Relaxed structures: Im-3m Nb(110) on Fd-3m LaRu2(111)

10 cells of Nb(110) on 3 of LaRu2(111), with [1-13] along [10-1]; the film is strained by +0.7% and −1.4% in the plane and +0.8% along its normal. The learned potential PET-MAD placed the film on the substrate, for up to three pairs of terminations. DFT then relaxed up to 6 Å on each side of the interface, with the rest of the substrate held and the rest of the film rigid, and the same atoms of each slab alone.

The interface (La18Nb50Ru36), relaxed in r2SCAN+rVV10:
104
Lattice="5.4147 0 0 -2.7073 14.0677 0 0 0 38.4" pbc="T T F"
La 2.704 4.685 7.271
La -0.004 9.374 7.271
La 2.704 14.064 7.271
Ru 2.702 0.001 8.782
Ru 1.372 2.322 8.779
Ru 4.055 2.333 8.783
Ru -0.005 4.69 8.782
Ru -1.336 7.011 8.779
Ru 1.348 7.022 8.783
Ru 2.702 9.38 8.782
Ru -1.36 11.712 8.783
Ru 1.372 11.701 8.779
La 2.695 4.685 10.524
La -0.012 9.374 10.524
La 2.695 14.063 10.524
Ru -0.011 3.122 10.966
Ru 2.696 7.812 10.966
Ru -0.011 12.501 10.966
La 2.7 1.561 11.603
La -0.007 6.25 11.603
La 2.7 10.939 11.603
Ru 0 1.563 13.241
Ru 1.354 3.908 13.241
Ru 4.061 3.908 13.241
Ru 2.707 6.252 13.241
Ru -1.354 8.597 13.241
Ru 1.354 8.597 13.241
Ru 0 10.941 13.241
Ru -1.354 13.286 13.241
Ru 1.354 13.286 13.241
La 2.721 1.64 14.834
La 0.028 6.315 14.938
La 2.631 10.99 14.862
Ru -0.019 0.126 15.413
Ru 2.714 4.831 15.445
Ru -0.045 9.454 15.412
La -0.124 12.581 15.925
La 0.011 3.238 15.951
La 2.71 7.889 15.986
Ru 1.246 0.795 17.536
Ru -1.443 10.203 17.488
Ru 3.954 0.675 17.702
Ru 2.712 2.941 17.7
Ru 2.279 12.45 17.664
Ru -1.051 5.737 17.806
Ru 0.235 7.826 17.773
Ru 1.186 10.196 17.796
Ru 1.977 5.248 17.864
La -0.051 2.943 19.199
La -0.644 12.537 19.191
La 3.137 8.163 19.297
Ru 0.629 6.055 19.899
Ru 2.766 1.435 20.067
Ru 2.11 11.14 20.086
Nb 1.868 3.551 21.784
Nb 0.02 7.677 21.84
Nb 1.111 13.327 21.809
Nb 1.311 0.69 21.945
Nb -0.604 4.933 21.89
Nb 2.386 6.309 21.867
Nb 0.531 10.499 21.906
Nb 4.238 2.088 22.008
Nb -1.928 11.898 22.037
Nb 2.946 9.145 22.082
Nb 2.788 1.38 24.233
Nb 0.369 2.808 24.214
Nb 3.298 4.206 24.21
Nb 0.884 5.582 24.21
Nb 3.88 6.982 24.224
Nb -0.425 12.633 24.235
Nb 2.517 14.047 24.235
Nb 1.451 8.379 24.276
Nb -0.972 9.777 24.271
Nb 1.994 11.226 24.268
Nb 1.298 0.658 26.57
Nb 4.276 2.065 26.57
Nb 1.839 3.472 26.57
Nb -0.597 4.879 26.57
Nb 2.381 6.285 26.57
Nb -0.056 7.692 26.57
Nb 2.922 9.099 26.57
Nb 0.486 10.506 26.57
Nb -1.951 11.912 26.57
Nb 1.027 13.319 26.57
Nb 2.783 1.363 28.929
Nb 0.346 2.77 28.929
Nb 3.324 4.177 28.929
Nb 0.888 5.584 28.929
Nb 3.866 6.991 28.929
Nb 1.429 8.397 28.929
Nb -1.007 9.804 28.929
Nb 1.971 11.211 28.929
Nb -0.466 12.618 28.929
Nb 2.512 14.024 28.929
Nb 1.289 0.656 31.166
Nb 4.267 2.063 31.166
Nb 1.83 3.47 31.166
Nb -0.606 4.876 31.166
Nb 2.372 6.283 31.166
Nb -0.065 7.69 31.166
Nb 2.913 9.097 31.166
Nb 0.477 10.504 31.166
Nb -1.96 11.91 31.166
Nb 1.018 13.317 31.166

The strained slab of Im-3m Nb(110) alone (Nb50), relaxed in r2SCAN+rVV10:
50
Lattice="5.4147 0 0 -2.7073 14.0677 0 0 0 22.4" pbc="T T F"
Nb 1.369 0.627 6.612
Nb 4.348 2.032 6.613
Nb 1.91 3.44 6.612
Nb -0.527 4.845 6.613
Nb 2.451 6.251 6.612
Nb 0.014 7.66 6.612
Nb 2.994 9.066 6.612
Nb 0.556 10.474 6.612
Nb -1.879 11.88 6.613
Nb 1.099 13.286 6.612
Nb 2.864 1.331 8.86
Nb 0.428 2.738 8.86
Nb 3.405 4.144 8.86
Nb 0.969 5.551 8.86
Nb 3.947 6.958 8.86
Nb 1.51 8.364 8.86
Nb -0.926 9.772 8.86
Nb 2.052 11.178 8.86
Nb -0.384 12.585 8.86
Nb 2.594 13.992 8.86
Nb 1.383 0.631 11.199
Nb 4.361 2.038 11.199
Nb 1.925 3.445 11.199
Nb -0.512 4.851 11.199
Nb 2.466 6.258 11.199
Nb 0.029 7.665 11.199
Nb 3.007 9.072 11.199
Nb 0.571 10.478 11.199
Nb -1.866 11.885 11.199
Nb 1.112 13.292 11.199
Nb 2.868 1.336 13.558
Nb 0.432 2.743 13.558
Nb 3.41 4.15 13.558
Nb 0.973 5.556 13.558
Nb 3.951 6.963 13.558
Nb 1.515 8.37 13.558
Nb -0.922 9.777 13.558
Nb 2.056 11.184 13.558
Nb -0.38 12.59 13.558
Nb 2.598 13.997 13.558
Nb 1.374 0.629 15.795
Nb 4.352 2.035 15.795
Nb 1.916 3.442 15.795
Nb -0.521 4.849 15.795
Nb 2.457 6.256 15.795
Nb 0.021 7.662 15.795
Nb 2.999 9.069 15.795
Nb 0.562 10.476 15.795
Nb -1.874 11.883 15.795
Nb 1.104 13.29 15.795

The interface (La18Nb50Ru36), relaxed in r2SCAN+rVV10:
104
Lattice="5.4147 0 0 -2.7073 14.0677 0 0 0 38.4" pbc="T T F"
La 2.712 1.558 7.606
Ru 0.021 3.115 7.633
La 0.004 6.247 7.606
Ru 2.729 7.804 7.633
La 2.712 10.936 7.606
Ru 0.021 12.493 7.633
Ru -0.003 1.444 9.38
Ru 1.453 3.965 9.387
Ru 3.977 3.952 9.387
Ru 2.704 6.133 9.38
Ru 1.27 8.641 9.387
Ru -1.254 8.654 9.387
Ru -0.003 10.822 9.38
Ru -1.438 13.33 9.387
Ru 1.453 13.343 9.387
La 2.705 1.56 11.063
La -0.002 6.25 11.063
La 2.705 10.939 11.063
Ru 2.708 4.682 11.758
Ru 0 9.372 11.758
Ru 2.708 14.061 11.758
La -0.001 3.12 12.151
La 2.706 7.81 12.151
La -0.001 12.499 12.151
Ru 1.354 0.781 13.876
Ru 4.061 0.781 13.876
Ru 2.707 3.126 13.876
Ru 1.354 5.471 13.876
Ru 4.061 5.471 13.876
Ru 0 7.815 13.876
Ru -1.354 10.16 13.876
Ru 1.354 10.16 13.876
Ru 2.707 12.505 13.876
La 2.695 7.893 15.303
La 0.028 12.382 15.428
La -0.042 3.231 15.453
Ru 2.787 1.478 16.014
Ru -0.019 6.377 16.169
Ru 2.73 10.906 16.28
La 2.533 4.995 16.63
La -0.115 9.383 16.58
La -2.627 14.017 16.576
Ru 1.617 2.393 17.827
Ru -0.105 6.174 18.569
Ru -1.773 11.01 18.56
La 2.067 8.472 18.737
La 0.133 13.595 18.921
La 3.975 3.11 18.994
Ru 0.772 10.891 19.439
Ru 1.108 4.274 19.64
Ru 3.059 6.114 19.665
Ru -0.758 8.528 19.67
Ru 2.74 12.915 19.83
Ru 0.603 1.403 19.869
Nb -1.762 10.659 21.407
Nb 0.265 6.389 21.459
Nb 3.197 7.811 21.736
Nb 0.719 9.223 21.67
Nb 2.06 2.153 21.824
Nb -0.248 3.597 21.837
Nb 2.675 4.93 21.812
Nb 1.215 12.03 21.754
Nb 4.47 0.804 21.856
Nb -1.235 13.448 21.878
Nb 1.676 7.13 24.011
Nb -0.745 8.529 24.022
Nb 2.229 9.898 23.987
Nb -0.253 11.272 24.043
Nb 3.021 0.046 24.109
Nb 0.593 1.487 24.141
Nb 3.579 2.918 24.105
Nb 1.146 4.334 24.101
Nb 4.168 5.758 24.052
Nb 2.742 12.688 24.088
Nb 4.52 0.785 26.395
Nb 2.084 2.191 26.395
Nb -0.353 3.598 26.395
Nb 2.625 5.005 26.395
Nb 0.188 6.412 26.395
Nb 3.167 7.818 26.395
Nb 0.73 9.225 26.395
Nb -1.707 10.632 26.395
Nb 1.271 12.039 26.395
Nb -1.165 13.446 26.395
Nb 3.027 0.083 28.755
Nb 0.591 1.49 28.755
Nb 3.569 2.897 28.755
Nb 1.132 4.303 28.755
Nb 4.11 5.71 28.755
Nb 1.674 7.117 28.755
Nb -0.763 8.524 28.755
Nb 2.215 9.931 28.755
Nb -0.222 11.337 28.755
Nb 2.757 12.744 28.755
Nb 4.511 0.782 30.992
Nb 2.075 2.189 30.992
Nb -0.362 3.596 30.992
Nb 2.616 5.003 30.992
Nb 0.18 6.409 30.992
Nb 3.158 7.816 30.992
Nb 0.721 9.223 30.992
Nb -1.715 10.63 30.992
Nb 1.263 12.037 30.992
Nb -1.174 13.443 30.992
